Relaxed surfaces of MnFe2O4 (Pm)

Miller indices refer to the conventional cell with roughly a = 6.0 Å, b = 6.0 Å, c = 8.5 Å, beta = 90.1°. A slab's termination, or an adsorbate's site, needn't be the most stable one. Unless it was free, the lattice is the bulk crystal's, which may come from another functional.

A (001) slab (16 Fe, 8 Mn and 32 O atoms, net moment 38 μB), relaxed in r2SCAN+U with the first 27 atoms held:
56
Lattice="6.0229 0 0 0 6.045 0 0 0 30.3026" pbc="T T F"
Mn 3.011 2.988 11.386
O 1.481 0.018 12.389
O 4.542 0.018 12.389
Fe 0 1.496 12.464
Mn 0 4.505 12.45
O 1.415 2.895 12.581
O 4.608 2.895 12.581
Fe 3.011 6.024 13.5
O 0 1.568 14.5
O 3.011 1.518 14.644
Fe 1.486 2.964 14.562
Fe 4.537 2.964 14.562
O 0 4.287 14.6
O 3.011 4.413 14.605
Mn 0 5.969 15.659
O 1.663 2.956 16.59
O 4.36 2.956 16.59
Fe 3.011 1.444 16.71
Fe 3.011 4.475 16.705
O 1.651 5.984 16.798
O 4.372 5.984 16.798
Mn 0 2.961 17.758
O 3.011 1.308 18.718
O 3.011 4.593 18.737
O 0 4.656 18.837
Fe 1.507 5.976 18.834
Fe 4.516 5.976 18.834
Mn 0 5.104 7.79
O 1.579 3.293 7.971
O 4.444 3.293 7.971
Fe 3.011 1.749 8.184
O 1.659 0.059 8.251
O 4.363 0.059 8.251
Fe 3.011 4.549 8.299
Mn 0 2.813 9.181
O 3.011 1.367 10.244
O 0 4.698 10.199
Fe 1.531 0.017 10.291
Fe 4.492 0.017 10.291
O 3.011 4.668 10.273
O 0 1.335 10.477
O 0 1.287 18.928
Mn 3.011 2.941 19.808
O 1.361 2.901 20.884
O 4.662 2.901 20.884
Mn 0 4.457 20.882
O 1.458 5.98 20.884
O 4.565 5.98 20.884
Fe 0 1.39 20.995
Fe 3.011 5.984 22.067
O 0 4.295 22.719
Fe 1.537 2.966 22.825
Fe 4.486 2.966 22.825
O 3.011 1.622 22.922
O 0 1.725 22.939
O 3.011 4.305 22.938

A (011) slab (24 Fe, 12 Mn and 48 O atoms, net moment 56 μB), relaxed in r2SCAN+U with the first 34 atoms held:
84
Lattice="6.045 0 0 -0.0531 10.4329 0 0 0 29.0565" pbc="T T F"
Mn 0.023 2.596 11.478
Mn 3.004 7.823 11.47
Fe 3.028 4.35 12.058
Fe -0.037 9.567 12.081
Mn 3.031 0.882 12.69
Fe 6.013 6.097 12.691
O 1.336 0.001 13.313
O 1.579 5.195 13.328
O 5.974 7.888 13.299
O 3.036 2.796 13.374
O 4.474 5.164 13.351
O 4.63 10.336 13.382
O 0.008 2.619 13.483
O 3.096 7.769 13.463
Fe 0.016 0.874 14.541
Fe 1.517 3.48 14.541
Fe 4.548 3.477 14.544
Fe 3.028 6.111 14.549
Mn 1.487 8.693 14.543
Fe 4.496 8.682 14.552
O 3.036 4.353 15.576
O 1.399 1.821 15.714
O 4.684 1.836 15.703
O 0.008 4.19 15.706
O 4.424 7.019 15.727
O 5.974 9.598 15.718
O 1.705 6.938 15.785
O 3.096 9.404 15.775
Mn 3.057 0.868 16.388
Mn 0.023 6.073 16.396
Fe 0.016 2.611 16.999
Fe 3.028 7.827 16.976
Mn 3.031 4.359 17.608
Fe -0.032 9.574 17.609
Fe 3.056 0.88 7.387
Mn 2.999 7.724 8.086
Fe 0.049 2.668 8.187
O 3.002 9.666 8.348
O 1.64 1.691 8.375
O 4.465 1.73 8.365
O 4.615 6.894 8.597
O -0.009 9.563 8.599
O 2.966 4.376 8.672
O 0.073 4.456 8.685
O 1.437 6.791 8.7
Fe 4.547 5.229 9.54
Fe -0.011 7.804 9.528
Fe 3.06 2.652 9.64
Fe 1.451 10.385 9.633
Fe 4.55 10.376 9.616
Mn 1.518 5.209 9.659
O 3.048 0.874 10.615
O 0.014 0.73 10.771
O 4.393 3.523 10.839
O 1.651 3.59 10.792
O 2.968 5.896 10.815
O 0.008 6.051 10.795
O 1.366 8.793 10.82
O 4.633 8.788 10.795
O 6.028 0.947 18.155
O 4.711 3.446 18.235
O 1.552 8.646 18.204
O 4.472 8.635 18.236
O 1.402 3.373 18.267
O 3.035 6.251 18.297
O 3.011 0.915 18.411
O 0.007 6.1 18.452
Fe 0.007 4.298 19.433
Fe 1.536 7.027 19.429
Mn 1.574 1.757 19.469
Fe 4.5 7.026 19.454
Fe 4.543 1.736 19.567
Fe 2.998 9.663 19.6
O 0.111 2.58 20.39
O 3.005 7.857 20.421
O 4.491 0.059 20.531
O 1.613 0.152 20.478
O 3.107 2.557 20.499
O 1.419 5.313 20.688
O 4.654 5.297 20.699
O -0.001 7.768 20.698
Mn 3.022 4.32 21.097
Mn -0.002 9.688 21.075
Fe 0.015 6.129 21.663

A (11-1) slab (24 Fe, 12 Mn and 48 O atoms, net moment 56 μB), relaxed in r2SCAN+U with the first 34 atoms held:
84
Lattice="8.5334 0 0 4.2134 9.5444 0 0 0 25.7564" pbc="T T F"
O 3.057 1.577 10.932
O 5.177 6.077 10.948
O 7.507 1.397 11
Fe 1.066 1.467 10.972
Fe 3.155 6.235 10.994
O 9.661 6.358 11.042
Mn 6.355 7.649 11.47
O 3.207 4.367 11.879
O 9.637 8.966 11.904
Fe 11.678 9.093 11.941
Fe 5.308 4.321 11.97
O 5.185 9.245 11.97
O 7.294 4.409 12.059
Mn 4.249 0.992 12.422
O 11.582 7.227 12.763
O 1.065 2.343 12.873
Mn 7.449 2.42 12.891
Fe 9.553 7.19 12.895
O 5.31 2.597 12.951
O 7.525 7.14 13.051
Fe 2.117 3.836 13.364
O 7.593 0.453 13.723
Fe 1.058 0.511 13.846
O 5.368 5.185 13.816
Fe 7.406 5.27 13.849
O 9.509 5.335 13.881
O 3.096 0.45 13.982
Mn 4.204 6.742 14.329
O 7.308 3.502 14.741
O 3.225 3.321 14.808
Fe 5.317 3.391 14.78
O 9.428 8.002 14.756
Fe 7.406 8.159 14.802
O 5.379 8.282 14.85
O 9.267 3.993 7.139
O 5.588 4.274 7.218
Fe 7.346 3.936 7.449
Mn 10.293 5.502 7.888
O 5.517 7.029 8.114
O 7.599 2.203 8.231
Fe 9.594 2.445 8.238
O 9.377 7.176 8.246
O 3.026 2.273 8.333
Fe 7.443 7.055 8.266
Fe 5.275 5.232 8.836
Mn 4.47 8.451 8.83
O 7.326 5.12 9.005
O 1.266 0.595 9.095
Mn 3.249 0.564 9.138
O 5.166 0.477 9.192
O 3.248 5.189 9.197
Fe 6.33 1.887 9.58
Fe 9.553 8.171 9.927
O 7.514 8.344 9.915
Fe 3.233 3.339 10.014
O 9.669 3.262 10.027
O 5.236 3.392 10.104
O 11.585 8.093 10.144
Mn 8.495 4.812 10.574
Mn 6.419 0.002 15.354
O 1.122 1.35 15.748
O 7.464 6.305 15.715
Fe 3.139 1.523 15.799
O 5.215 1.607 15.769
Fe 9.564 6.212 15.786
O 3.059 6.115 15.889
Mn 8.42 2.868 16.371
Fe 5.188 9.059 16.618
O 5.152 4.373 16.662
O 9.692 4.432 16.719
O 7.227 9.206 16.662
Mn 3.141 4.365 16.805
O 11.863 9.017 16.855
Fe 6.309 5.795 17.217
O 9.732 7.367 17.436
O 3.401 2.602 17.483
Fe 5.378 2.558 17.498
O 5.234 7.299 17.543
Fe 3.199 7.186 17.573
O 7.104 2.644 17.799
Mn 7.945 7.952 17.97
Fe 9.468 5.518 18.497
O 2.871 5.614 18.583
O 7.602 6.017 18.557

A (001) slab (32 Fe, 16 Mn and 64 O atoms, net moment 80 μB), relaxed in r2SCAN+U with the first 66 atoms held:
112
Lattice="6.0229 0 0 0 12.0901 0 0 0 31.461" pbc="T T F"
O 3.011 1.308 11.358
O 3.011 4.593 11.377
O 3.011 7.353 11.358
O 3.011 10.638 11.377
O 0 4.656 11.477
Fe 1.507 5.976 11.473
Fe 4.516 5.976 11.473
O 0 10.701 11.477
Fe 1.507 12.021 11.473
Fe 4.516 12.021 11.473
O 0 1.309 11.596
O 0 7.354 11.596
Mn 3.011 2.935 12.545
Mn 3.011 8.98 12.545
O 1.481 6.01 13.547
O 4.542 6.01 13.547
O 1.481 12.055 13.547
O 4.542 12.055 13.547
Fe 0 1.442 13.622
Mn 0 4.452 13.608
Fe 0 7.487 13.622
Mn 0 10.497 13.608
O 1.415 2.842 13.739
O 4.608 2.842 13.739
O 1.415 8.887 13.739
O 4.608 8.887 13.739
Fe 3.011 5.971 14.659
Fe 3.011 12.016 14.659
O 0 1.515 15.659
Fe 1.486 2.911 15.72
Fe 4.537 2.911 15.72
O 0 7.56 15.659
Fe 1.486 8.956 15.72
Fe 4.537 8.956 15.72
O 3.011 1.465 15.802
O 0 4.234 15.758
O 3.011 4.36 15.763
O 3.011 7.51 15.802
O 0 10.279 15.758
O 3.011 10.405 15.763
Mn 0 5.916 16.817
Mn 0 11.961 16.817
O 1.663 2.903 17.749
O 4.36 2.903 17.749
O 1.663 8.948 17.749
O 4.36 8.948 17.749
Fe 3.011 1.391 17.868
Fe 3.011 4.422 17.863
Fe 3.011 7.436 17.868
Fe 3.011 10.467 17.863
O 1.651 5.931 17.956
O 4.372 5.931 17.956
O 1.651 11.976 17.956
O 4.372 11.976 17.956
Mn 0 2.908 18.917
Mn 0 8.953 18.917
O 3.011 1.255 19.877
O 3.011 4.54 19.896
O 3.011 7.3 19.877
O 3.011 10.585 19.896
O 0 4.603 19.996
Fe 1.507 5.923 19.992
Fe 4.516 5.923 19.992
O 0 10.648 19.996
Fe 1.507 11.968 19.992
Fe 4.516 11.968 19.992
O 0 7.706 7.131
O 0 10.288 7.122
O 3.011 7.696 7.333
Fe 1.48 8.999 7.312
Fe 4.543 8.999 7.312
O 3.011 10.31 7.342
Mn 0 6.236 8.355
Mn 0 11.741 8.366
O 1.696 2.958 9.241
O 4.327 2.958 9.241
Fe 3.011 7.459 9.264
O 1.626 9 9.311
O 4.397 9 9.311
Fe 3.011 10.541 9.268
O 1.654 0.001 9.411
O 4.369 0.001 9.411
Fe 3.011 1.54 9.426
Fe 3.011 4.371 9.435
O 1.655 5.922 9.409
O 4.367 5.922 9.409
Mn 0 2.963 10.301
Mn 0 9 10.464
O 0 7.304 20.045
O 0 1.252 20.112
Mn 3.011 2.899 20.976
Mn 3.011 8.959 21.138
O 1.379 6.007 22.026
O 4.644 6.007 22.026
Fe 0 7.542 21.995
O 1.379 2.824 22.102
O 4.644 2.824 22.102
Mn 0 4.41 22.06
Mn 0 10.375 22.113
O 1.345 11.849 22.075
O 4.678 11.849 22.075
Fe 0 1.321 22.183
O 1.281 8.977 22.193
O 4.742 8.977 22.193
Fe 3.011 5.591 22.971
Fe 3.011 0.196 23.064
O 0 4.263 23.899
O 0 1.654 24.142
Fe 1.533 2.913 24.067
Fe 4.49 2.913 24.067
O 3.011 4.208 24.242
O 3.011 1.614 24.267
